Relaxed structures: Pm-3m TmIn3(110) on I4/m Zr5Te4(110)

4 cells of TmIn3(110) on 4 of Zr5Te4(110), with [1-11] along [1-1-1]; the film is strained by +4.4% and −3.5% in the plane and −0.6% along its normal. The learned potential PET-MAD placed the film on the substrate, for up to three pairs of terminations. DFT then relaxed up to 6 Å on each side of the interface, with the rest of the substrate held and the rest of the film rigid, and the same atoms of each slab alone.

The interface (48 In, 32 Te, 16 Tm and 40 Zr atoms), relaxed in r2SCAN+rVV10:
136
Lattice="-1.9348 7.6397 0 -15.4785 0 0 0 0 40.32" pbc="T T F"
Te -15.48 1.68 6.941
Te -11.61 1.68 6.941
Te -7.741 1.68 6.941
Te -3.871 1.68 6.941
Zr -15.481 7.187 7.296
Zr -11.611 7.187 7.296
Zr -7.742 7.187 7.296
Zr -3.872 7.187 7.296
Te -13.544 5.065 7.722
Te -9.675 5.065 7.722
Te -5.805 5.065 7.722
Te -1.936 5.065 7.722
Zr -13.543 2.435 9.025
Zr -9.673 2.435 9.025
Zr -5.803 2.435 9.025
Zr -1.934 2.435 9.025
Zr -13.544 7.628 9.546
Zr -9.674 7.628 9.546
Zr -5.805 7.628 9.546
Zr -1.935 7.628 9.546
Zr -15.477 5.177 9.949
Zr -11.607 5.177 9.949
Zr -7.737 5.177 9.949
Zr -3.868 5.177 9.949
Te -15.479 2.544 11.253
Te -11.609 2.544 11.253
Te -7.739 2.544 11.253
Te -3.87 2.544 11.253
Zr -13.544 0.447 11.963
Zr -9.674 0.447 11.963
Zr -5.804 0.447 11.963
Zr -1.935 0.447 11.963
Te -13.544 5.884 12.041
Te -9.674 5.884 12.041
Te -5.804 5.884 12.041
Te -1.935 5.884 12.041
Te -13.544 1.756 14.592
Te -9.674 1.756 14.592
Te -5.804 1.756 14.592
Te -1.935 1.756 14.592
Zr -13.544 7.193 14.67
Zr -9.674 7.193 14.67
Zr -5.804 7.193 14.67
Zr -1.935 7.193 14.67
Te -15.486 5.094 15.324
Te -11.62 5.097 15.372
Te -7.716 5.09 15.359
Te -3.865 5.093 15.416
Zr -3.841 2.448 16.724
Zr -15.501 2.475 16.698
Zr -11.636 2.48 16.714
Zr -7.703 2.472 16.681
Zr -13.566 0.006 17.12
Zr -9.723 0.02 17.102
Zr -7.702 7.619 17.139
Zr -1.907 0.003 17.181
Zr -13.607 5.119 17.536
Zr -9.65 5.158 17.522
Zr -5.817 5.144 17.595
Zr -1.866 5.141 17.558
Te -13.587 2.504 18.901
Te -5.791 2.526 18.916
Te -9.632 2.623 18.856
Te -1.915 2.549 18.987
Zr -7.827 0.459 19.418
Te -11.667 5.835 19.546
Zr -3.85 0.426 19.602
Zr -11.479 0.556 19.553
Te -3.823 5.765 19.623
Zr -15.533 0.407 19.658
Te -7.801 5.88 19.744
Te -15.381 5.996 19.666
Tm -6.194 3.987 21.815
In -11.653 2.839 21.938
Tm -1.914 2.016 22.125
In -7.408 1.093 22.217
In -16.15 4.738 22.234
Tm -10.417 5.804 22.209
Tm -13.043 0.043 22.311
In -5.124 6.91 22.281
In -2.291 7.23 23.429
In -10.181 0.531 23.549
In -4.712 1.585 23.535
In -8.942 3.388 23.516
In -3.487 4.393 23.537
In -13.287 5.269 23.511
In -14.528 2.469 23.572
In -7.722 6.256 23.73
In -6.179 3.897 25.219
In -12.96 0.082 25.336
Tm -7.402 1.012 25.348
In -1.827 2.025 25.265
Tm -11.754 2.934 25.28
Tm -16.114 4.897 25.337
In -10.552 5.782 25.307
Tm -4.954 6.781 25.352
In -4.616 1.544 26.832
In -14.539 2.473 26.842
In -8.953 3.434 26.81
In -3.418 4.373 26.837
In -13.306 5.342 26.84
In -10.202 0.555 26.855
In -7.756 6.264 26.86
In -2.19 7.262 26.852
Tm -12.959 0.086 28.484
In -7.397 1.041 28.484
Tm -1.834 1.996 28.484
In -11.75 2.951 28.484
Tm -6.187 3.906 28.484
In -16.103 4.861 28.484
Tm -10.541 5.816 28.484
In -4.978 6.771 28.484
In -10.195 0.535 30.115
In -4.603 1.54 30.117
In -14.549 2.445 30.115
In -8.956 3.45 30.117
In -3.424 4.354 30.115
In -13.31 5.36 30.117
In -7.777 6.264 30.115
In -2.185 7.27 30.117
Tm -7.4 1.033 31.63
Tm -11.753 2.943 31.63
Tm -16.107 4.853 31.63
Tm -4.981 6.763 31.63
In -12.966 0.082 32.059
In -1.841 1.992 32.059
In -6.194 3.902 32.059
In -10.547 5.812 32.059
In -10.194 0.535 33.304
In -4.611 1.538 33.303
In -14.547 2.445 33.304
In -8.964 3.448 33.303
In -3.422 4.355 33.304
In -13.317 5.358 33.303
In -7.776 6.264 33.304
In -2.192 7.268 33.303

The strained slab of Pm-3m TmIn3(110) alone (48 In and 16 Tm atoms), relaxed in r2SCAN+rVV10:
64
Lattice="-1.9348 7.6397 0 -15.4785 0 0 0 0 25.6" pbc="T T F"
In -7.381 1.043 7.125
In -11.735 2.953 7.125
In -16.088 4.863 7.125
In -4.963 6.772 7.125
Tm -12.943 0.087 7.446
Tm -1.818 1.997 7.446
Tm -6.171 3.907 7.446
Tm -10.525 5.817 7.446
In -10.131 0.605 8.696
In -4.631 1.48 8.695
In -14.484 2.514 8.696
In -8.984 3.39 8.695
In -3.359 4.424 8.696
In -13.338 5.3 8.695
In -7.712 6.334 8.696
In -2.212 7.21 8.695
In -12.943 0.088 10.484
Tm -7.38 1.043 10.498
In -1.818 1.998 10.484
Tm -11.734 2.953 10.498
In -6.171 3.908 10.484
Tm -16.087 4.863 10.498
In -10.525 5.818 10.484
Tm -4.962 6.772 10.498
In -10.173 0.552 11.999
In -4.588 1.533 12
In -14.526 2.462 11.999
In -8.941 3.443 12
In -3.401 4.372 11.999
In -13.294 5.353 12
In -7.755 6.282 11.999
In -2.169 7.263 12
Tm -12.942 0.089 13.655
In -7.38 1.044 13.655
Tm -1.817 1.999 13.655
In -11.733 2.954 13.655
Tm -6.17 3.909 13.655
In -16.086 4.864 13.655
Tm -10.524 5.819 13.655
In -4.961 6.774 13.655
In -10.178 0.538 15.287
In -4.586 1.544 15.288
In -14.532 2.448 15.287
In -8.94 3.454 15.288
In -3.407 4.358 15.287
In -13.293 5.363 15.288
In -7.76 6.268 15.287
In -2.168 7.273 15.288
Tm -7.383 1.036 16.801
Tm -11.736 2.946 16.801
Tm -16.09 4.856 16.801
Tm -4.964 6.766 16.801
In -12.949 0.085 17.23
In -1.824 1.995 17.23
In -6.177 3.905 17.23
In -10.53 5.815 17.23
In -10.177 0.538 18.475
In -4.594 1.541 18.475
In -14.53 2.448 18.475
In -8.947 3.451 18.475
In -3.405 4.358 18.475
In -13.3 5.361 18.475
In -7.759 6.268 18.475
In -2.175 7.271 18.475

The interface (48 In, 32 Te, 16 Tm and 40 Zr atoms), relaxed in r2SCAN+rVV10:
136
Lattice="-1.9348 7.6397 0 -15.4785 0 0 0 0 40.32" pbc="T T F"
Te -15.48 1.68 6.883
Te -11.61 1.68 6.883
Te -7.741 1.68 6.883
Te -3.871 1.68 6.883
Zr -15.481 7.187 7.238
Zr -11.611 7.187 7.238
Zr -7.742 7.187 7.238
Zr -3.872 7.187 7.238
Te -13.544 5.065 7.664
Te -9.675 5.065 7.664
Te -5.805 5.065 7.664
Te -1.936 5.065 7.664
Zr -13.543 2.435 8.967
Zr -9.673 2.435 8.967
Zr -5.803 2.435 8.967
Zr -1.934 2.435 8.967
Zr -13.544 7.628 9.487
Zr -9.674 7.628 9.487
Zr -5.805 7.628 9.487
Zr -1.935 7.628 9.487
Zr -15.477 5.177 9.89
Zr -11.607 5.177 9.89
Zr -7.737 5.177 9.89
Zr -3.868 5.177 9.89
Te -15.479 2.544 11.194
Te -11.609 2.544 11.194
Te -7.739 2.544 11.194
Te -3.87 2.544 11.194
Zr -13.544 0.447 11.905
Zr -9.674 0.447 11.905
Zr -5.804 0.447 11.905
Zr -1.935 0.447 11.905
Te -13.544 5.884 11.982
Te -9.674 5.884 11.982
Te -5.804 5.884 11.982
Te -1.935 5.884 11.982
Te -13.544 1.756 14.534
Te -9.674 1.756 14.534
Te -5.804 1.756 14.534
Te -1.935 1.756 14.534
Zr -13.544 7.193 14.611
Zr -9.674 7.193 14.611
Zr -5.804 7.193 14.611
Zr -1.935 7.193 14.611
Te -15.474 5.095 15.277
Te -11.599 5.093 15.318
Te -7.737 5.093 15.324
Te -3.883 5.094 15.292
Zr -15.478 2.465 16.614
Zr -3.858 2.461 16.636
Zr -11.621 2.459 16.66
Zr -7.728 2.471 16.664
Zr -13.585 0.009 17.089
Zr -9.689 0.018 17.054
Zr -5.768 0.011 17.079
Zr -1.922 0.012 17.087
Zr -1.937 5.143 17.442
Zr -13.567 5.159 17.485
Zr -9.669 5.154 17.507
Zr -5.791 5.163 17.502
Te -13.585 2.548 18.832
Te -1.917 2.536 18.792
Te -9.685 2.537 18.865
Te -5.759 2.55 18.853
Zr -7.721 0.47 19.439
Te -15.507 5.831 19.53
Te -11.661 5.933 19.53
Te -3.81 5.916 19.539
Te -7.709 5.917 19.596
Zr -15.442 0.503 19.75
Zr -11.696 0.505 19.651
Zr -3.839 0.487 19.693
In -2.017 1.517 21.966
In -11.885 2.511 21.981
In -6.518 3.39 22.098
In -16.432 4.288 22.201
In -5.305 6.199 22.222
In -15.2 7.43 22.179
In -7.784 0.623 22.342
In -10.842 5.304 22.346
In -4.861 1.042 23.22
In -13.676 4.845 23.344
In -2.477 6.719 23.375
In -9.269 2.965 23.576
Tm -10.542 0.092 23.83
Tm -14.875 1.993 23.804
Tm -3.745 3.876 23.791
Tm -8.114 5.854 23.845
In -2.2 1.47 25.217
In -12.07 2.563 25.233
In -6.534 3.412 25.319
In -16.449 4.384 25.343
In -5.321 6.29 25.343
In -15.249 7.228 25.303
In -7.713 0.608 25.377
In -10.866 5.374 25.441
Tm -2.537 6.8 26.84
In -10.526 0.12 26.942
Tm -4.926 1.064 26.858
In -14.872 2.012 26.927
Tm -9.307 2.975 26.923
In -3.732 3.923 26.924
Tm -13.67 4.884 26.856
In -8.07 5.834 26.947
In -7.737 0.585 28.545
In -2.175 1.54 28.545
In -12.09 2.495 28.545
In -6.528 3.45 28.545
In -16.444 4.405 28.545
In -10.881 5.36 28.545
In -5.319 6.315 28.545
In -15.235 7.27 28.545
Tm -10.518 0.105 30.105
In -4.959 1.062 30.122
Tm -14.871 2.015 30.105
In -9.313 2.972 30.122
Tm -3.746 3.925 30.105
In -13.666 4.882 30.122
Tm -8.099 5.835 30.105
In -2.541 6.792 30.122
In -7.76 0.552 31.883
In -2.156 1.571 31.882
In -12.113 2.462 31.883
In -6.509 3.481 31.882
In -16.466 4.372 31.883
In -10.862 5.391 31.882
In -5.341 6.282 31.883
In -15.216 7.301 31.882
Tm -4.959 1.061 33.239
Tm -9.312 2.971 33.239
Tm -13.665 4.881 33.239
Tm -2.54 6.791 33.239
In -10.515 0.105 33.446
In -14.868 2.014 33.446
In -3.743 3.924 33.446
In -8.097 5.834 33.446

The strained slab of Pm-3m TmIn3(110) alone (48 In and 16 Tm atoms), relaxed in r2SCAN+rVV10:
64
Lattice="-1.9348 7.6397 0 -15.4785 0 0 0 0 25.6" pbc="T T F"
In -7.75 0.597 7.144
In -2.159 1.534 7.145
In -12.104 2.507 7.143
In -6.513 3.445 7.145
In -16.456 4.417 7.143
In -10.867 5.355 7.144
In -5.33 6.326 7.143
In -15.22 7.264 7.145
In -4.954 1.065 8.382
In -9.308 2.976 8.383
In -13.661 4.886 8.385
In -2.536 6.795 8.386
Tm -10.515 0.11 8.837
Tm -14.868 2.02 8.837
Tm -3.743 3.929 8.837
Tm -8.096 5.84 8.837
In -7.717 0.631 10.318
In -2.185 1.502 10.319
In -12.071 2.541 10.318
In -6.539 3.412 10.319
In -16.424 4.451 10.318
In -10.892 5.322 10.319
In -5.299 6.361 10.318
In -15.245 7.232 10.319
In -10.513 0.113 11.948
Tm -4.95 1.067 11.922
In -14.866 2.023 11.948
Tm -9.303 2.977 11.922
In -3.741 3.933 11.948
Tm -13.656 4.887 11.923
In -8.095 5.843 11.948
Tm -2.531 6.797 11.923
In -7.73 0.592 13.569
In -2.168 1.547 13.569
In -12.084 2.502 13.569
In -6.521 3.457 13.569
In -16.437 4.412 13.569
In -10.874 5.367 13.569
In -5.312 6.322 13.569
In -15.228 7.277 13.569
Tm -10.511 0.112 15.129
In -4.953 1.069 15.146
Tm -14.864 2.022 15.129
In -9.306 2.979 15.146
Tm -3.739 3.932 15.129
In -13.659 4.889 15.146
Tm -8.092 5.842 15.129
In -2.534 6.799 15.146
In -7.753 0.559 16.907
In -2.149 1.578 16.906
In -12.106 2.469 16.907
In -6.502 3.488 16.906
In -16.459 4.379 16.907
In -10.855 5.398 16.906
In -5.334 6.289 16.907
In -15.209 7.308 16.906
Tm -4.952 1.068 18.263
Tm -9.305 2.978 18.263
Tm -13.659 4.888 18.263
Tm -2.534 6.798 18.263
In -10.508 0.112 18.47
In -14.862 2.022 18.47
In -3.736 3.932 18.47
In -8.09 5.842 18.47
